Relaxed point defects in MgAl6O10 (Cm)

Each is one defect in a periodic cell, named by the atoms that it adds and removes. Nearby atoms may have rearranged, and its site needn't be the most stable one. Unless it was free, the lattice is the bulk crystal's, which may come from another functional.

Al in place of one O atom (Al73Mg12O119, charge +2, atomic moments summing to 0.4 μB), loosely relaxed in r2SCAN:
204
Lattice="9.7719 0 0.0044 4.886 8.5015 0.0022 -3.3995 0 22.871" pbc="T T T"
O 1.799 0.007 0.719
O 4 1.281 0.717
O 8.886 1.564 0.722
O 6.685 2.841 0.72
O 8.887 4.114 0.719
O 4.003 4.4 0.72
O 11.572 5.674 0.72
O 4.001 6.949 0.718
O 8.887 7.234 0.72
O 6.525 0.006 0.831
O 1.639 2.842 0.829
O 6.527 5.675 0.833
Al 4.888 0.007 1.771
Al 2.453 1.421 1.77
Al 7.336 1.427 1.773
Al 9.775 2.842 1.773
Al 2.453 4.262 1.769
Al 7.34 4.255 1.771
Al 4.891 5.676 1.772
Al 7.34 7.096 1.774
Al 12.223 7.087 1.774
O 3.263 0.008 2.786
O 8.147 2.841 2.783
O 3.263 5.676 2.781
O 7.967 0.005 2.944
O 5.792 1.269 2.938
O 0.909 1.584 2.937
O 3.087 2.844 2.937
O 10.679 4.107 2.944
O 5.799 4.417 2.943
O 7.977 5.675 2.943
O 5.796 6.936 2.941
O 10.677 7.246 2.942
Mg 0.006 0.01 3.503
Mg 4.896 2.846 3.512
Mg 9.781 5.679 3.537
Al 6.508 0.006 4.088
Al 1.633 2.846 4.084
Al 6.525 5.678 4.091
Mg 3.255 0.011 4.679
Mg 8.129 2.859 4.669
Mg 3.245 5.682 4.667
O 5.059 0.02 5.405
O 7.239 1.285 5.412
O 2.355 1.582 5.4
O 9.932 2.845 5.408
O 2.352 4.113 5.408
O 7.247 4.43 5.428
O 5.048 5.683 5.413
O 7.235 6.946 5.405
O 12.108 7.242 5.423
O -0.025 0.012 5.522
O 4.906 2.866 5.526
O 9.773 5.694 5.564
Al 8.111 0.009 6.423
Al 0.818 1.433 6.419
Al 5.697 1.429 6.432
Al 3.255 2.842 6.441
Al 5.703 4.281 6.44
Al 10.581 4.252 6.438
Al 5.697 7.088 6.419
Al 8.13 5.718 6.48
Al 10.553 7.128 6.472
O 4.171 1.562 7.544
O 1.61 2.848 7.523
O 6.524 0.014 7.556
O 8.988 1.337 7.592
O 6.449 2.859 7.608
O 4.109 4.177 7.569
O 8.991 4.361 7.578
O 6.499 5.686 7.568
O 11.316 5.677 7.616
O 8.975 7.045 7.621
O 4.088 7.176 7.587
O 6.339 8.476 7.552
Al 8.172 2.861 8.225
Al 3.269 5.655 8.223
Al 3.184 0.161 8.405
Al 4.86 8.494 8.747
Al 4.967 2.848 8.841
Al 9.864 5.625 8.86
Al 1.653 2.722 9.34
Al 6.49 5.641 9.376
Al 11.315 8.479 9.362
O 5.475 1.374 9.839
O 10.447 4.164 9.824
O 5.555 4.247 9.856
O 8.231 5.622 9.922
O 10.405 7.065 9.86
O 5.642 7.187 9.91
O 13.075 8.478 9.907
O 0.657 1.27 9.959
O 8.239 2.794 9.955
O 3.384 2.885 9.96
O 3.397 5.699 9.95
Al 8.815 1.433 11.043
Al 6.554 8.475 10.972
Al 4.154 1.479 11.11
Al 8.938 4.216 11.051
Al 4.049 4.263 11.066
Al 9.018 7.027 11.086
Al 3.935 7.05 11.054
O 4.871 8.477 12.041
O 2.442 1.305 12.077
O -0.132 2.8 12.123
O 4.757 5.68 12.126
O 7.295 7.161 12.145
O 4.759 -0.001 12.168
O 7.417 1.384 12.203
O 4.694 2.832 12.176
O 7.411 4.228 12.181
O 2.524 4.256 12.184
O 9.567 5.658 12.15
O 2.533 7.093 12.208
Al 1.599 2.863 12.71
Al 6.482 5.61 12.734
Al 11.395 8.491 12.77
Al 7.952 2.826 13.253
Al 3.064 5.655 13.257
Al 8.047 8.483 13.332
Al 4.755 2.847 13.947
Al 9.64 5.634 13.926
Al 4.764 8.489 13.911
O 3.893 1.289 14.43
O -0.981 1.521 14.423
O 6.514 2.822 14.429
O 8.79 4.095 14.445
O 3.903 4.39 14.45
O 1.623 5.661 14.424
O 3.906 6.959 14.43
O 8.785 7.188 14.437
O 6.526 8.498 14.4
O 1.538 2.818 14.497
O 6.42 5.658 14.517
O 11.286 8.492 14.55
Al -0.083 2.82 15.646
Al 2.32 1.442 15.674
Al 7.209 1.382 15.681
Al 2.326 4.222 15.67
Al 7.212 4.262 15.676
Al 4.802 5.663 15.658
Al 7.208 7.038 15.686
Al 2.323 7.104 15.68
Al 9.702 8.491 15.703
O 0.7 1.398 16.465
O 5.582 1.427 16.485
O 3.169 2.829 16.466
O 0.703 4.244 16.466
O 5.587 4.236 16.474
O 8.056 5.652 16.476
O 5.585 7.091 16.471
O 10.472 7.059 16.493
O 3.163 8.494 16.482
O 8.029 2.82 16.596
O 3.141 5.666 16.595
O 8.026 8.493 16.59
Al 4.78 2.836 17.196
Al 9.671 5.646 17.196
Al 4.781 8.497 17.189
Al 8.022 2.831 18.494
Al 3.135 5.667 18.493
Al 8.021 8.5 18.498
O -0.119 0 18.942
O 4.764 2.836 18.948
O 9.652 5.663 18.949
O 4.779 0.001 19.029
O 2.314 1.428 19.024
O 7.198 1.405 19.03
O -0.107 2.834 19.029
O 2.313 4.239 19.025
O 7.2 4.26 19.029
O 4.779 5.668 19.031
O 2.315 7.095 19.029
O 7.199 7.071 19.025
Al -1.784 0 19.971
Al 0.706 1.444 19.975
Al 5.592 1.391 19.98
Al 3.102 2.835 19.974
Al 0.706 4.224 19.979
Al 5.592 4.278 19.98
Al 7.989 5.666 19.975
Al 5.592 7.059 19.979
Al 10.478 7.111 19.98
O 6.388 0 20.963
O 1.504 2.833 20.96
O 6.39 5.668 20.962
O 1.309 0.001 21.121
O -0.843 1.247 21.119
O 4.043 1.59 21.123
O 6.194 2.835 21.125
O 4.042 4.081 21.123
O 8.929 4.424 21.126
O 1.309 5.668 21.123
O 8.929 6.915 21.122
O 4.044 7.259 21.123
Mg 3.135 0.002 21.711
Mg 8.02 2.836 21.713
Mg 3.134 5.671 21.711
Al -0.129 0.004 22.301
Al 4.756 2.837 22.303
Al 9.643 5.672 22.305
Mg -3.391 0.006 22.864
Mg 1.494 2.839 22.866
Mg 6.38 5.673 22.87

Al in place of one O atom (Al73Mg12O119, charge +4, atomic moments summing to 0.4 μB), loosely relaxed in r2SCAN:
204
Lattice="9.7719 0 0.0044 4.886 8.5015 0.0022 -3.3995 0 22.871" pbc="T T T"
O 1.796 0 0.721
O 4.003 1.276 0.718
O 8.888 1.558 0.722
O 6.682 2.834 0.722
O 8.888 4.111 0.722
O 4.002 4.391 0.719
O 11.568 5.668 0.724
O 4.002 6.945 0.72
O 8.888 7.226 0.72
O 6.527 0 0.839
O 1.64 2.834 0.837
O 6.526 5.668 0.84
Al 4.89 0 1.759
Al 2.454 1.412 1.759
Al 7.34 1.423 1.762
Al 9.774 2.834 1.763
Al 7.34 4.246 1.761
Al 2.454 4.256 1.758
Al 4.888 5.668 1.761
Al 7.34 7.089 1.761
Al 12.226 7.079 1.764
O 3.264 0 2.773
O 8.149 2.834 2.779
O 3.263 5.667 2.777
O 7.973 0 2.954
O 5.796 1.26 2.953
O 0.911 1.576 2.953
O 3.089 2.835 2.953
O 10.683 4.094 2.956
O 5.797 4.408 2.953
O 7.975 5.667 2.955
O 5.797 6.926 2.956
O 10.682 7.241 2.955
Mg 0.012 0 3.487
Mg 4.898 2.835 3.494
Mg 9.784 5.667 3.497
Al 6.519 0 4.068
Al 1.636 2.836 4.07
Al 6.522 5.665 4.072
Mg 3.26 0 4.642
Mg 8.14 2.84 4.649
Mg 3.254 5.661 4.647
O 5.056 0 5.434
O 7.254 1.273 5.433
O 2.365 1.561 5.432
O 9.934 2.836 5.437
O 2.358 4.104 5.436
O 7.244 4.397 5.438
O 5.048 5.665 5.435
O 7.251 6.94 5.435
O 12.14 7.228 5.435
O 0.007 0 5.551
O 4.9 2.835 5.553
O 9.786 5.666 5.556
Al 8.131 0 6.424
Al 0.82 1.436 6.415
Al 5.712 1.409 6.426
Al 3.251 2.838 6.433
Al 10.589 4.238 6.439
Al 5.702 4.263 6.437
Al 8.137 5.663 6.435
Al 5.706 7.066 6.417
Al 10.598 7.092 6.428
O 1.533 0 7.6
O 6.521 0 7.575
O 9.012 1.326 7.611
O 4.116 1.513 7.582
O 1.624 2.821 7.586
O 6.43 2.828 7.629
O 4.109 4.146 7.591
O 8.994 4.356 7.593
O 6.51 5.68 7.588
O 11.316 5.673 7.631
O 9.002 6.989 7.584
O 4.126 7.176 7.609
Al 3.281 0 8.11
Al 8.166 2.848 8.205
Al 3.281 5.654 8.203
Al -0.005 0 8.749
Al 4.951 2.852 8.845
Al 9.837 5.649 8.847
Al 6.426 0 9.372
Al 1.586 2.859 9.39
Al 6.472 5.642 9.392
O 8.2 0 9.917
O 0.775 1.278 9.929
O 5.439 1.38 9.86
O 8.263 2.797 9.94
O 5.524 4.247 9.87
O 10.409 4.254 9.873
O 3.379 5.704 9.937
O 10.326 7.121 9.862
O 5.663 7.224 9.931
O 3.334 2.813 9.95
O 8.22 5.688 9.953
Al 1.473 0 11.129
Al 8.764 1.453 11.065
Al 8.917 4.212 11.078
Al 4.032 4.289 11.076
Al 3.879 7.048 11.064
Al 4.224 1.581 11.198
Al 9.111 6.919 11.201
O 2.465 1.293 12.029
O 7.352 7.208 12.031
O -0.081 0 12.07
O 4.723 -0.001 12.103
O -0.135 2.784 12.103
O 4.751 5.717 12.106
O 7.361 1.408 12.194
O 4.706 2.908 12.223
O 7.397 4.238 12.168
O 2.511 4.263 12.166
O 9.592 5.593 12.226
O 2.475 7.092 12.192
Al 1.587 2.88 12.727
Al 6.473 5.621 12.729
Al 6.495 0 12.792
Al 3.163 0 13.347
Al 7.92 2.835 13.278
Al 3.035 5.666 13.276
Al -0.153 0 13.999
Al 4.739 2.881 14.017
Al 9.625 5.62 14.02
O 1.628 0 14.352
O 3.883 1.305 14.408
O -1.016 1.534 14.417
O 6.497 2.837 14.439
O 8.764 4.083 14.449
O 3.878 4.418 14.446
O 1.611 5.665 14.436
O 3.87 6.968 14.419
O 8.769 7.196 14.41
O 1.525 2.821 14.494
O 6.411 5.681 14.496
O 6.369 0 14.55
Al 4.802 0 15.727
Al 7.189 1.395 15.709
Al 2.31 1.456 15.69
Al -0.108 2.826 15.665
Al 2.312 4.238 15.696
Al 7.198 4.265 15.698
Al 4.778 5.676 15.667
Al 7.196 7.046 15.692
Al 2.303 7.107 15.706
O 0.679 1.388 16.436
O 5.565 7.114 16.438
O -1.729 0 16.466
O 5.559 1.445 16.483
O 3.168 2.84 16.451
O 5.565 4.246 16.458
O 0.679 4.256 16.455
O 8.054 5.662 16.454
O 10.445 7.057 16.486
O 3.123 0 16.571
O 8.012 2.825 16.604
O 3.127 5.677 16.601
Al -0.12 0.001 17.205
Al 4.768 2.852 17.217
Al 9.655 5.65 17.22
Al 3.125 0 18.514
Al 8.013 2.832 18.519
Al 3.127 5.67 18.516
O -0.126 0.001 18.945
O 4.774 0 19.018
O 2.303 1.435 19.009
O 7.188 1.4 19.021
O -0.11 2.833 19.018
O 4.756 2.839 18.955
O 2.303 4.236 19.015
O 7.189 4.267 19.017
O 4.777 5.669 19.021
O 9.642 5.663 18.957
O 2.303 7.102 19.019
O 7.189 7.066 19.011
Al -1.792 0.001 19.975
Al 0.7 1.445 19.977
Al 5.585 1.39 19.981
Al 3.094 2.836 19.976
Al 0.699 4.221 19.981
Al 5.585 4.28 19.983
Al 7.98 5.666 19.979
Al 5.585 7.058 19.979
Al 10.471 7.112 19.983
O 6.38 0 20.958
O 1.498 2.832 20.955
O 6.384 5.67 20.957
O 1.307 0.001 21.115
O -0.849 1.246 21.118
O 4.035 1.588 21.119
O 6.19 2.835 21.122
O 4.036 4.082 21.123
O 8.922 4.42 21.125
O 1.304 5.667 21.12
O 8.921 6.914 21.122
O 4.037 7.256 21.12
Mg 3.13 0.001 21.715
Mg 8.015 2.833 21.717
Mg 3.129 5.67 21.715
Al -0.131 0 22.293
Al 4.753 2.835 22.296
Al 9.639 5.668 22.299
Mg -3.393 0 22.856
Mg 1.493 2.834 22.858
Mg 6.379 5.668 22.859

Al in place of one Mg atom (Al73Mg11O120, charge +1), relaxed in r2SCAN:
204
Lattice="9.7719 0 0.0044 4.886 8.5015 0.0022 -3.3995 0 22.871" pbc="T T T"
Mg 0.02 0 0.011
Mg 4.888 2.843 0.012
Mg 9.774 5.658 0.014
O 6.529 0.001 0.72
O 4.009 1.274 0.732
O 8.888 1.555 0.734
O 6.683 2.829 0.735
O 8.883 4.096 0.72
O 3.997 4.405 0.718
O 11.569 5.671 0.738
O 4.003 6.946 0.733
O 8.893 7.227 0.732
O 6.7 8.501 0.723
O 1.644 2.834 0.817
O 6.53 5.668 0.82
Al 2.454 1.417 1.789
Al 7.351 1.432 1.793
Al 9.786 2.837 1.793
Al 2.457 4.249 1.789
Al 7.343 4.252 1.792
Al 4.9 5.664 1.791
Al 7.341 7.085 1.793
Al 12.235 7.069 1.793
Al 9.768 8.499 1.792
O 3.268 0.001 2.799
O 8.155 2.834 2.802
O 3.268 5.668 2.8
O 5.807 1.251 2.906
O 0.914 1.573 2.935
O 3.098 2.832 2.935
O 10.689 4.096 2.941
O 5.803 4.404 2.938
O 7.984 5.668 2.937
O 5.8 6.928 2.937
O 10.693 7.249 2.91
O 12.859 8.501 2.908
Mg 0.013 0 3.549
Mg 4.909 2.827 3.551
Mg 9.795 5.674 3.553
Al 6.53 0 4.113
Al 1.645 2.833 4.119
Al 6.531 5.667 4.121
Mg 8.158 2.839 4.711
Mg 3.273 5.66 4.708
Mg 8.147 8.5 4.71
O 5.08 -0.001 5.391
O 7.256 1.259 5.396
O 2.369 1.574 5.407
O 9.967 2.834 5.407
O 2.371 4.092 5.407
O 7.256 4.408 5.409
O 5.081 5.666 5.405
O 7.255 6.926 5.409
O 12.142 7.241 5.397
O 4.918 2.831 5.543
O 9.804 5.668 5.545
O 4.914 8.5 5.543
Al 0.832 1.428 6.469
Al 5.719 1.404 6.467
Al 3.268 2.831 6.477
Al 10.605 4.239 6.473
Al 5.719 4.26 6.471
Al 8.154 5.668 6.479
Al 5.718 7.071 6.471
Al 10.604 7.095 6.469
Al 13.039 8.501 6.477
O 11.416 8.5 7.547
O 9.009 1.335 7.556
O 4.126 1.494 7.554
O 1.645 2.833 7.55
O 6.456 2.831 7.6
O 4.126 4.166 7.556
O 9.012 4.333 7.558
O 6.531 5.666 7.553
O 11.342 5.669 7.602
O 9.012 7.004 7.556
O 4.122 7.164 7.553
O 6.453 8.5 7.602
Al 8.196 2.834 8.263
Al 3.31 5.666 8.261
Al 8.194 8.5 8.264
Al 0.106 -0.001 8.899
Al 4.994 2.833 8.901
Al 9.88 5.667 8.903
Al 6.457 -0.001 9.405
Al 1.571 2.833 9.406
Al 6.457 5.667 9.408
O 0.641 1.419 9.842
O 5.528 1.413 9.843
O 10.415 4.248 9.847
O 5.529 4.252 9.845
O 5.528 7.081 9.844
O 10.414 7.087 9.845
O 3.326 2.832 9.882
O 8.212 5.668 9.884
O 13.097 8.501 9.884
O 3.337 -0.001 9.98
O 8.224 2.834 9.981
O 3.338 5.666 9.979
Al 4.015 1.414 11.065
Al 8.901 1.419 11.066
Al 8.902 4.249 11.067
Al 4.016 4.252 11.065
Al 4.016 7.082 11.064
Al 8.901 7.086 11.067
O -0.199 -0.001 12.1
O -0.158 2.833 12.148
O 4.687 2.832 12.102
O 4.728 5.667 12.15
O 9.574 5.668 12.105
O 4.728 -0.001 12.152
O 2.494 1.417 12.188
O 7.381 1.416 12.188
O 2.495 4.249 12.186
O 7.38 4.251 12.188
O 2.495 7.084 12.186
O 7.381 7.083 12.191
Al 6.474 -0.001 12.706
Al 1.587 2.834 12.704
Al 6.473 5.667 12.706
Al 3.019 -0.001 13.218
Al 7.905 2.833 13.218
Al 3.019 5.667 13.216
Al -0.181 -0.001 13.857
Al 4.706 2.834 13.859
Al 9.592 5.667 13.862
O 1.579 0 14.432
O 6.465 2.832 14.431
O 1.58 5.669 14.428
O 6.378 0 14.525
O 3.862 1.292 14.459
O -1.023 1.542 14.454
O 1.49 2.835 14.522
O 8.746 4.126 14.458
O 3.86 4.375 14.456
O 6.375 5.666 14.524
O 3.862 6.959 14.456
O 8.748 7.209 14.461
Al 4.77 0 15.624
Al 2.285 1.449 15.642
Al 7.173 1.385 15.643
Al -0.116 2.836 15.62
Al 2.282 4.221 15.64
Al 7.168 4.28 15.643
Al 4.77 5.665 15.623
Al 2.287 7.116 15.641
Al 7.17 7.052 15.644
O -1.766 0 16.503
O 0.671 1.423 16.501
O 5.559 1.411 16.503
O 3.112 2.835 16.506
O 5.553 4.249 16.503
O 0.668 4.252 16.501
O 7.997 5.667 16.508
O 5.557 7.078 16.503
O 10.445 7.09 16.505
O 3.102 0 16.605
O 7.989 2.834 16.6
O 3.103 5.667 16.597
Al -0.132 0 17.158
Al 4.745 2.828 17.161
Al 9.631 5.673 17.163
Al 3.116 0 18.448
Al 8.002 2.835 18.441
Al 3.115 5.666 18.438
O -0.096 0 18.962
O 4.729 2.798 18.965
O 9.614 5.705 18.967
O 4.746 -0.001 19.071
O 2.304 1.417 19.068
O 7.216 1.41 19.06
O -0.146 2.859 19.06
O 7.172 4.235 19.06
O 2.287 4.266 19.059
O 4.739 5.641 19.063
O 2.331 7.092 19.058
O 7.191 7.084 19.07
Al -1.766 0 19.974
Al 5.603 1.374 19.961
Al 0.689 1.474 19.958
Al 3.063 2.847 19.957
Al 5.562 4.249 19.98
Al 0.674 4.253 19.976
Al 7.949 5.652 19.959
Al 5.575 7.027 19.959
Al 10.49 7.128 19.963
O 6.399 0 20.975
O 1.478 2.855 20.97
O 6.363 5.648 20.972
O -0.797 1.236 21.136
O 6.148 2.786 21.137
O 4.009 4.021 21.139
O 8.896 4.481 21.142
O 1.262 5.715 21.135
O 4.089 7.266 21.139
O 1.425 0.001 21.218
O 3.972 1.477 21.222
O 8.858 7.024 21.224
Al 3.124 0 21.739
Mg 8.012 2.836 21.68
Mg 3.125 5.667 21.678
Al -0.108 0.001 22.335
Al 4.741 2.811 22.339
Al 9.626 5.691 22.342
